Relaxed structures from a DFT study of these cases:
- bulk wurtzite GaN; stress-free
- bulk fcc Pd; stress-free
- a shorted capacitor of wurtzite GaN (0001) between Pd(111) electrodes; 8 cation planes thick, fcc Pd strained to fit the film, abrupt single-domain model

They can include metastable forms, forms that only their symmetry keeps from distorting, and reference structures, such as a clean host or a free molecule. Many lattices were held, and may come from another functional. Learned potentials proposed many of the starting structures, and made any amorphous part.

A periodic stack of film and electrode (24 Ga, 24 N and 20 Pd atoms), relaxed in r2SCAN+rVV10 with its third lattice vector free:
68
Lattice="0 5.5101 0 -4.7719 2.7551 0 -1.732 0.9596 32.0866" pbc="T T T"
Ga -3.208 5.518 0.019
Ga -0.027 5.519 0.021
N -1.619 2.765 1.887
N -3.21 5.521 1.971
N -4.801 8.276 1.972
Ga -1.619 0.94 2.574
Ga -3.201 3.679 2.574
Ga -4.81 6.434 2.574
N -1.622 0.934 4.528
N -3.207 3.68 4.528
N -4.808 6.435 4.528
Ga -1.622 2.765 5.171
Ga -3.212 5.52 5.157
Ga -4.803 8.275 5.157
N -1.626 2.764 7.121
N -3.217 5.519 7.112
N -4.807 8.274 7.112
Ga -3.218 3.683 7.75
Ga -4.806 6.438 7.749
Ga -1.626 6.436 7.749
N -3.215 3.679 9.704
N -4.805 6.434 9.703
N -1.624 6.433 9.702
Ga -1.624 2.759 10.337
Ga -3.214 5.515 10.338
Ga -4.806 8.27 10.338
N -1.625 2.756 12.292
N -3.214 5.514 12.293
N -4.808 8.269 12.292
Ga -3.215 3.676 12.925
Ga -4.806 6.431 12.925
Ga -1.624 6.431 12.935
N -1.627 0.921 14.893
N -3.219 3.676 14.876
N -4.809 6.431 14.876
Ga -4.8 2.752 15.519
Ga -1.627 2.768 15.518
Ga -3.227 5.508 15.518
N -4.805 2.755 17.473
N -1.635 2.775 17.471
N -3.236 5.511 17.47
Ga -1.635 0.925 18.071
Ga -3.226 3.683 18.205
Ga -4.818 6.435 18.208
Pd -4.048 2.335 20.368
Pd -1.669 3.728 20.373
Pd -4.068 5.086 20.368
Pd -1.676 0.962 20.487
Pd -3.283 3.714 22.658
Pd -5.66 5.103 22.696
Pd -3.298 6.473 22.693
Pd -5.666 7.837 22.696
Pd -2.506 2.334 24.934
Pd -4.889 3.718 24.936
Pd -2.504 5.093 24.937
Pd -4.894 6.469 24.963
Pd -1.719 3.68 27.182
Pd -4.092 5.128 27.182
Pd -1.728 6.473 27.208
Pd -4.159 7.851 27.174
Pd -3.346 3.712 29.285
Pd -5.624 5.03 29.501
Pd -3.355 6.599 29.5
Pd -5.852 7.793 29.5
N -4.981 4.663 31.477
N -1.72 4.664 31.475
N -3.35 7.349 31.472
Ga -3.35 3.723 31.981
